Relaxed surfaces of Sr2SiO4 (P21/c)

Miller indices refer to the conventional cell with roughly a = 5.7 Å, b = 7.1 Å, c = 11.0 Å, beta = 117.9°. A slab's termination, or an adsorbate's site, needn't be the most stable one. Unless it was free, the lattice is the bulk crystal's, which may come from another functional.

A (001) slab (32 O, 8 Si and 16 Sr atoms), relaxed in r2SCAN:
56
Lattice="5.6724 0 0 0 7.0886 0 0 0 33.8426" pbc="T T F"
Sr 1.68 3.259 7.86
O 3.27 1.523 8.166
O 0.299 1.261 8.27
O 4.879 3.638 8.749
Si 4.649 2.017 8.846
O 2.193 5.517 8.772
Sr 4.68 6.102 8.926
Sr 1.891 1.036 10.327
Si 1.976 5.058 10.324
O 4.538 1.436 10.405
O 1.738 3.454 10.387
O 0.652 5.848 10.902
O 3.293 5.525 11.187
Sr 5.008 3.592 11.556
Sr 4.79 0.065 12.557
O 0.781 1.972 12.868
O 3.449 2.355 13.148
Si 2.113 1.6 13.725
Sr 2.222 4.685 13.735
O 5.343 4.908 13.744
O 2.35 7.086 13.755
O 4.9 0.051 15.194
O 1.911 2.228 15.237
Sr 5.022 2.446 15.237
Si 5.127 5.541 15.251
O 3.785 4.797 15.83
O 0.765 5.168 16.148
Sr 2.456 7.086 16.415
Sr 2.244 3.542 17.428
O 3.935 1.623 17.695
O 0.915 1.252 18.013
Si 5.246 1.997 18.592
O 5.473 3.596 18.648
O 2.789 5.772 18.606
Sr 5.35 5.991 18.606
Sr 2.478 1.14 20.108
O 5.029 1.364 20.099
O 2.35 3.542 20.088
Si 2.587 5.144 20.117
O 1.251 5.899 20.695
O 3.919 5.516 20.975
Sr 5.582 3.609 21.286
Sr 5.364 0.048 22.287
O 1.407 1.981 22.656
O 4.048 2.303 22.94
O 0.162 4.98 23.438
Si 2.724 1.514 23.519
Sr 2.809 4.58 23.516
O 2.962 6.998 23.456
Sr 0.021 2.558 24.916
Si 0.051 5.561 24.996
O 5.494 0.094 25.094
O 2.507 1.972 25.07
O 4.401 4.806 25.573
O 1.43 5.067 25.677
Sr 3.02 6.804 25.983

A (10-1) slab (32 O, 8 Si and 16 Sr atoms), relaxed in r2SCAN:
56
Lattice="7.0886 0 0 0 9.7481 0 0 0 26.5715" pbc="T T F"
O 0.95 8.21 7.732
O 4.392 6.026 7.832
Sr 5.604 8.09 8.137
O 6.913 5.187 8.514
O 3.425 9.067 8.608
Sr 2.038 6.165 8.711
Si 1.781 9.081 8.81
O 1.326 0.888 8.966
Si 5.339 5.344 8.956
Sr 3.62 1.723 9.425
Sr 0.032 2.887 9.352
O 4.804 3.874 9.423
O 5.297 6.422 10.228
O 1.492 8.293 10.256
O 5.828 1.41 10.677
O 2.04 3.049 10.738
O 2.187 5.634 11.356
O 3.556 0.542 11.621
Sr 3.621 7.769 11.625
Sr 1.114 0.601 11.684
Si 1.612 4.175 11.836
Sr 4.654 4.141 11.911
Si 5.109 0.796 12.01
O 7.082 4.21 11.963
Sr 0 6.905 11.976
O 5.858 9.128 12.376
O 5.288 1.852 13.246
O 2.309 3.822 13.278
O 4.779 6.236 13.294
O 1.801 8.206 13.325
O 1.231 0.93 14.196
Sr 0 3.153 14.595
O 0.007 5.848 14.608
Si 1.979 9.262 14.562
Sr 2.435 5.917 14.66
Si 5.477 5.883 14.735
Sr 3.467 2.289 14.946
Sr 5.975 9.457 14.888
O 3.532 9.516 14.951
O 4.902 4.424 15.216
O 5.049 7.009 15.834
O 1.26 8.648 15.895
O 5.597 1.765 16.315
O 1.792 3.636 16.344
O 2.284 6.184 17.148
Sr 3.469 8.335 17.147
Sr 7.057 7.171 17.22
Si 1.749 4.714 17.615
O 5.762 9.17 17.606
Si 5.308 0.977 17.761
Sr 5.051 3.893 17.861
O 3.664 0.991 17.964
O 0.176 4.871 18.058
Sr 1.484 1.968 18.434
O 2.697 4.032 18.739
O 6.138 1.848 18.839

A (010) slab (32 O, 8 Si and 16 Sr atoms), relaxed in r2SCAN:
56
Lattice="5.6724 0 0 -0.5325 9.7335 0 0 0 29.6362" pbc="T T F"
O 1.517 5.169 7.807
Sr 1.409 2.818 7.881
O 0.191 1.059 8.924
O 3.379 2.177 9.048
Sr 0.898 8.549 8.96
O 3.194 9.193 9.021
Si 1.07 5.484 9.317
Si 4.316 0.892 9.509
O -0.277 6.379 9.547
O 0.787 3.997 10.013
Sr 3.935 4.359 10.2
O 2.25 6.209 10.199
O 4.395 0.856 11.15
Sr 3.885 7.85 11.127
Sr 1.249 1.869 11.278
O 0.684 8.965 11.268
Sr 1.169 5.595 12.431
O 2.755 3.478 12.506
O 4.329 5.542 12.541
O 5.404 3.127 12.939
Si 0.975 8.908 12.865
O 2.299 8.001 13.14
Si 4.099 4.06 13.24
O 1.771 0.679 13.483
Sr 4.316 0.751 13.598
O -0.357 8.358 13.634
Sr 1.401 2.939 14.835
O 3.851 4.189 14.829
O 1.289 5.544 14.807
Sr 3.738 6.794 14.801
O 5.497 1.375 16.002
Sr 0.824 8.982 16.038
O 3.369 9.054 16.153
Si 1.04 5.673 16.396
O 2.841 1.733 16.496
O -0.264 6.607 16.697
Si 4.165 0.826 16.771
O 0.811 4.191 17.096
O 2.385 6.256 17.13
Sr 3.971 4.138 17.205
O 4.456 0.769 18.368
Sr 3.891 7.865 18.358
Sr 1.255 1.883 18.509
O 0.745 8.877 18.487
O 2.89 3.525 19.437
Sr 1.205 5.375 19.436
O 4.353 5.736 19.624
O 5.417 3.354 20.089
Si 0.824 8.842 20.127
Si 4.07 4.249 20.32
O 1.946 0.541 20.616
O 1.761 7.557 20.588
Sr 4.241 1.184 20.677
O 4.949 8.674 20.712
O 3.623 4.564 21.829
Sr 3.731 6.916 21.755

A (110) slab (48 O, 12 Si and 24 Sr atoms), relaxed in r2SCAN:
84
Lattice="9.0788 0 0 3.2114 10.5284 0 0 0 27.9181" pbc="T T F"
O 2.603 7.266 8.039
Sr 0.341 0.394 8.149
O 1.335 2.641 8.231
Sr 4.95 7.5 8.434
Sr 2.647 4.703 8.621
O 7.85 3.324 8.703
O 5.456 9.812 8.743
Si 9.278 2.994 9.346
O 5.293 5.436 9.35
Si 11.184 7.985 9.438
O 10.955 9.621 9.373
O 4.213 3.087 9.704
Sr 6.272 1.538 9.927
Sr 7.825 5.673 9.869
O 9.895 7.207 10.06
Si 6.375 9.613 10.082
O 7.738 10.454 10.096
O 6.697 7.988 10.197
O 9.124 1.669 10.336
O 9.904 4.199 10.274
Si 4.99 4.292 10.48
O 3.403 7.797 10.457
O 6.372 3.802 11.15
Sr 2.608 2.05 11.217
O 5.541 10.018 11.444
O 3.965 4.92 11.587
Sr 8.819 8.81 11.674
Sr 3.102 10.062 11.768
Sr 10.776 5.833 12.1
Sr 5.169 7.196 12.051
O 6.843 0.752 12.311
O 8.252 5.882 12.273
Sr 8.211 3.202 12.539
O 4.377 1.698 12.772
O 10.767 8.216 13.016
O 1.678 3.659 13.328
Si 5.775 1.26 13.448
O 0.718 1.266 13.638
O 7.32 7.994 13.597
Si 7.667 6.388 13.703
Sr 4.313 4.017 13.911
O 4.157 8.65 13.854
Sr 6.091 10.287 14.007
O 6.247 5.654 14.064
Si 2.737 7.916 14.216
O 6.475 2.51 14.28
O 3.084 6.31 14.321
Si 1.418 2.516 14.471
O 5.515 0.117 14.59
O 8.715 6.088 14.902
O 2.816 2.078 15.146
Sr 8.06 0.574 15.379
O 9.429 3.024 15.607
O 11.23 8.422 15.645
Sr 8.707 8.471 15.819
Sr 5.235 7.108 15.867
Sr 7.302 4.242 16.15
Sr 10.663 5.494 16.244
O 6.439 9.384 16.331
O 4.863 4.286 16.474
Sr 4.585 1.725 16.701
O 4.032 10.502 16.768
Si 5.414 10.012 17.438
O 7.001 6.507 17.461
O 7.148 2.107 17.583
O 9.579 10.105 17.644
O 3.707 6.316 17.721
O 2.666 3.849 17.822
Si 4.029 4.691 17.836
O 9.588 7.097 17.858
Sr 0.921 2.238 17.991
Sr 11.658 8.631 18.05
O 2.979 0.688 18.214
O 8.528 4.683 18.545
Si 8.299 6.319 18.48
Si 6.994 0.782 18.572
O 5.111 8.868 18.568
O 8.421 0.452 19.215
O 4.948 4.492 19.176
Sr 7.757 9.601 19.297
Sr 5.454 6.804 19.485
O 5.858 1.135 19.688
Sr 6.851 3.382 19.769
O 7.801 7.038 19.879

A (001) slab (48 O, 12 Si and 24 Sr atoms), relaxed in r2SCAN with the first 32 atoms held:
84
Lattice="5.6724 0 0 0 7.0886 0 0 0 43.5762" pbc="T T F"
O 0.759 5.18 16.218
Sr 2.453 7.086 16.409
Sr 2.247 3.542 17.434
O 3.941 1.635 17.625
O 0.912 1.257 17.981
Si 5.23 1.976 18.564
Sr 5.353 5.97 18.608
O 5.447 3.574 18.675
O 2.807 5.801 18.665
O 4.996 1.288 20.045
O 2.356 3.515 20.035
Sr 2.449 1.119 20.101
Si 2.573 5.113 20.145
O 1.219 5.832 20.729
O 3.862 5.453 21.085
Sr 5.555 3.547 21.276
Sr 5.35 0.003 22.3
O 1.371 1.909 22.491
O 4.014 2.288 22.848
Si 2.66 1.568 23.431
Sr 2.783 4.663 23.475
O 0.237 4.832 23.532
O 2.877 7.059 23.541
O 5.458 0.029 24.902
O 2.426 2.257 24.911
Sr 5.552 2.425 24.968
Si 0.003 5.52 25.012
O 4.321 4.801 25.595
O 1.292 5.18 25.952
Sr 2.985 7.086 26.143
Sr 2.78 3.542 27.167
O 4.473 1.635 27.358
Sr 1.697 3.256 7.868
O 3.287 1.521 8.161
O 0.318 1.254 8.272
Si 4.665 2.006 8.848
O 4.897 3.629 8.762
O 2.217 5.518 8.793
Sr 4.702 6.093 8.941
Sr 1.908 1.023 10.328
Si 1.999 5.043 10.34
O 4.55 1.414 10.403
O 1.759 3.44 10.386
O 0.674 5.828 10.923
O 3.314 5.499 11.212
Sr 5.031 3.57 11.561
Sr 4.813 0.044 12.568
O 0.807 1.941 12.838
O 3.469 2.336 13.144
Si 2.128 1.588 13.718
Sr 2.249 4.671 13.737
O 5.381 4.87 13.783
O 2.366 7.074 13.772
O 4.929 0.042 15.177
O 1.912 2.239 15.217
Sr 5.029 2.433 15.243
Si 5.145 5.533 15.276
O 3.789 4.808 15.848
O 1.444 1.263 27.728
Si 0.088 1.989 28.3
Sr 0.203 5.978 28.333
O 0.303 3.586 28.399
O 3.321 5.783 28.359
Sr 2.983 1.126 29.839
O 5.524 1.325 29.793
O 2.867 3.53 29.804
Si 3.105 5.132 29.858
O 1.763 5.88 30.432
O 4.426 5.485 30.738
Sr 0.42 3.588 31.008
Sr 0.201 0.025 32.015
O 1.919 1.955 32.364
O 4.559 2.284 32.653
Si 3.234 1.499 33.236
Sr 3.324 4.568 33.248
O 0.683 4.959 33.173
O 3.474 6.984 33.19
Sr 0.531 2.548 34.635
Si 0.567 5.551 34.728
O 0.336 0.084 34.814
O 3.016 1.973 34.783
O 4.915 4.799 35.304
O 1.945 5.065 35.416
Sr 3.535 6.8 35.708
